Relaxed surfaces of LaPb7 (P4/mmm)

Miller indices refer to the conventional cell with roughly a = 4.9 Å, c = 10.2 Å. A slab's termination, or an adsorbate's site, needn't be the most stable one. Unless it was free, the lattice is the bulk crystal's, which may come from another functional.

A (001) slab with H added as an adsorbate (1 H, 2 La and 14 Pb atoms), relaxed in RPBE with the first 10 atoms held:
17
Lattice="7.104 0 0 0 7.104 0 0 0 26.0183" pbc="T T F"
Pb 3.552 0 6.889
Pb 0 0 7.197
Pb 1.885 1.821 9.161
Pb 5.219 1.821 9.161
Pb 1.885 5.283 9.161
Pb 5.219 5.283 9.161
La 0 0 11.645
Pb 3.552 0 11.614
Pb 0 3.552 11.904
La 3.552 3.552 11.874
Pb 5.357 1.687 14.178
Pb 5.553 5.367 14.305
Pb 1.798 5.356 14.438
Pb 1.578 1.823 14.554
Pb 3.905 3.58 16.337
H 0.513 2.444 16.492
Pb 0.101 4.304 17.023

A (001) slab with H added as an adsorbate (1 H, 2 La and 14 Pb atoms), relaxed in RPBE with the first 10 atoms held:
17
Lattice="7.104 0 0 0 7.104 0 0 0 26.0183" pbc="T T F"
Pb 3.552 0 6.889
Pb 0 0 7.197
Pb 1.885 1.821 9.161
Pb 5.219 1.821 9.161
Pb 1.885 5.283 9.161
Pb 5.219 5.283 9.161
La 0 0 11.645
Pb 3.552 0 11.614
Pb 0 3.552 11.904
La 3.552 3.552 11.874
Pb 1.708 5.425 14.333
Pb 5.396 5.425 14.333
Pb 1.67 1.766 14.359
Pb 5.434 1.766 14.359
H 0 4.789 16.248
Pb 3.552 3.533 16.314
Pb 0 2.961 16.962

A (001) slab with H added as an adsorbate (1 H, 2 La and 14 Pb atoms), relaxed in RPBE with the first 10 atoms held:
17
Lattice="7.104 0 0 0 7.104 0 0 0 26.0183" pbc="T T F"
Pb 3.552 0 6.889
Pb 0 0 7.197
Pb 1.885 1.821 9.161
Pb 5.219 1.821 9.161
Pb 1.885 5.283 9.161
Pb 5.219 5.283 9.161
La 0 0 11.645
Pb 3.552 0 11.614
Pb 0 3.552 11.904
La 3.552 3.552 11.874
H 0.557 0 13.834
Pb 1.77 1.824 14.437
Pb 5.468 1.78 14.416
Pb 1.77 5.28 14.437
Pb 5.468 5.324 14.416
Pb 3.95 3.552 16.591
Pb 0.139 3.552 16.735

A (001) slab (2 La and 14 Pb atoms), relaxed in RPBE with the first 10 atoms held:
16
Lattice="7.104 0 0 0 7.104 0 0 0 26.0183" pbc="T T F"
Pb 3.552 0 6.889
Pb 0 0 7.197
Pb 1.885 1.821 9.161
Pb 5.219 1.821 9.161
Pb 1.885 5.283 9.161
Pb 5.219 5.283 9.161
La 0 0 11.645
Pb 3.552 0 11.614
Pb 0 3.552 11.904
La 3.552 3.552 11.874
Pb 1.649 1.722 14.37
Pb 5.453 1.721 14.358
Pb 1.649 5.349 14.391
Pb 5.437 5.362 14.381
Pb 3.565 3.527 16.329
Pb 0.001 3.559 16.651

A (001) slab with CO added as an adsorbate (1 C, 2 La, 1 O and 14 Pb atoms), relaxed in RPBE with the first 10 atoms held:
18
Lattice="7.104 0 0 0 7.104 0 0 0 26.0183" pbc="T T F"
Pb 3.552 0 6.889
Pb 0 0 7.197
Pb 1.885 1.821 9.161
Pb 5.219 1.821 9.161
Pb 1.885 5.283 9.161
Pb 5.219 5.283 9.161
La 0 0 11.645
Pb 3.552 0 11.614
Pb 0 3.552 11.904
La 3.552 3.552 11.874
Pb 1.655 1.735 14.374
Pb 5.451 1.735 14.376
Pb 1.654 5.37 14.374
Pb 5.451 5.369 14.374
Pb 3.551 3.551 16.327
Pb 0.002 3.552 16.646
C 4.7 3.563 20.809
O 5.227 4.328 21.47
